Relaxed crystal structures

LaGaO3 (R-3), no spin, relaxed in r2SCAN:
{"group": "R-3", "cell": {"a": 5.459, "c": 15.292}, "sites": [["La", "6c", 0, 0, 0.375], ["Ga", "6c", 0, 0, 0.1565], ["O", "18f", 0.3207, 0.0587, 0.2411]]}

BiGaO3 (Pm-3m), relaxed in r2SCAN:
{"group": "Pm-3m", "cell": {"a": 3.854}, "sites": [["Bi", "1a", 0, 0, 0], ["Ga", "1b", 0.5, 0.5, 0.5], ["O", "3c", 0, 0.5, 0.5]]}

BiGaO3 (P63/mmc), relaxed in r2SCAN:
{"group": "P6_3/mmc", "cell": {"a": 3.586, "c": 12.073}, "sites": [["Bi", "2a", 0, 0, 0], ["Ga", "2c", "1/3", "2/3", 0.25], ["O", "2b", 0, 0, 0.25], ["O", "4f", "1/3", "2/3", 0.0942]]}
